Relaxed point defects in N3Mo4In2 (P-6m2)

Each is one defect in a periodic cell, named by the atoms that it adds and removes. Nearby atoms may have rearranged, and its site needn't be the most stable one. Unless it was free, the lattice is the bulk crystal's, which may come from another functional.

One In vacancy (In23Mo48N36), relaxed in r2SCAN:
107
Lattice="-8.7705 -5.0636 0 8.7705 -5.0636 0 0 0 16.0288" pbc="T T T"
N -1.463 -7.595 0.004
N 1.462 -7.596 0.005
N -5.848 -5.063 0.005
N -2.922 -5.063 0.002
N -0.001 -5.063 0.002
N 2.925 -5.063 0.002
N 5.846 -5.063 0.002
N -4.384 -2.531 0.004
N -1.462 -2.533 0.002
N 1.462 -2.534 0.004
N 4.385 -2.533 0.002
N 0.001 0 0.005
Mo -0.004 -8.437 1.4
Mo -4.385 -5.907 1.397
Mo -1.461 -5.908 1.399
Mo 1.462 -5.908 1.397
Mo 4.385 -5.908 1.399
Mo -5.843 -3.374 1.4
Mo -2.924 -3.376 1.399
Mo 0 -3.375 1.399
Mo 2.924 -3.375 1.399
Mo 5.847 -3.376 1.399
Mo -1.462 -0.844 1.397
Mo 1.462 -0.848 1.4
N -4.386 -7.594 2.794
N -1.464 -7.594 2.791
N 1.462 -7.592 2.787
N -5.844 -5.065 2.787
N -2.925 -5.064 2.794
N 0.001 -5.065 2.794
N 2.922 -5.065 2.794
N 5.848 -5.064 2.794
N -4.383 -2.531 2.791
N -1.461 -2.53 2.794
N 1.462 -2.534 2.791
N -0.003 -0.002 2.787
Mo 0.001 -8.44 4.154
Mo -7.309 -5.906 4.154
Mo -4.398 -5.9 4.17
Mo -1.462 -5.904 4.168
Mo 1.462 -5.923 4.17
Mo 4.386 -5.904 4.168
Mo -5.848 -3.377 4.154
Mo -2.92 -3.377 4.168
Mo -0.003 -3.378 4.168
Mo 2.927 -3.378 4.168
Mo 5.844 -3.377 4.168
Mo -1.448 -0.836 4.17
In -1.325 -9.276 6.553
In 0.062 -6.874 6.553
In 2.861 -6.874 6.553
In -2.929 -6.748 6.564
In -5.922 -6.637 6.553
In -4.522 -4.213 6.553
In -1.462 -4.22 6.568
In 1.462 -4.226 6.564
In 4.385 -4.22 6.568
In -2.918 -1.685 6.564
In 0.075 -1.573 6.553
In -1.439 -9.289 9.44
In -2.916 -6.756 9.443
In 0.016 -6.768 9.44
In 2.907 -6.768 9.44
In -5.853 -6.729 9.44
In -4.408 -4.225 9.44
In -1.462 -4.22 9.446
In 1.462 -4.211 9.443
In 4.385 -4.22 9.446
In -2.931 -1.692 9.443
In 0.006 -1.665 9.44
In -7.309 -4.22 9.527
Mo -2.921 -8.439 11.851
Mo 0.003 -8.441 11.891
Mo -7.309 -5.904 11.891
Mo -4.387 -5.906 11.854
Mo -1.461 -5.91 11.851
Mo 1.462 -5.91 11.854
Mo 4.384 -5.91 11.851
Mo -5.85 -3.378 11.891
Mo -2.926 -3.375 11.851
Mo 0.002 -3.374 11.851
Mo 2.922 -3.374 11.851
Mo -1.46 -0.843 11.854
N -2.922 -5.065 13.235
N 0 -5.062 13.235
N 2.923 -5.062 13.235
N 5.845 -5.065 13.235
N -1.464 -2.533 13.235
N 4.387 -2.533 13.235
N -1.474 -7.588 13.252
N 1.462 -7.587 13.255
N -5.839 -5.068 13.255
N -4.372 -2.524 13.252
N 1.462 -2.547 13.252
N -0.007 -0.004 13.255
Mo -0.007 -8.436 14.638
Mo -4.382 -5.909 14.631
Mo -1.464 -5.903 14.629
Mo 1.462 -5.904 14.631
Mo 4.388 -5.903 14.629
Mo -5.84 -3.372 14.638
Mo -2.919 -3.376 14.629
Mo -0.003 -3.38 14.629
Mo 2.926 -3.38 14.629
Mo 5.842 -3.376 14.629
Mo 1.462 -0.852 14.638
Mo -1.465 -0.846 14.631
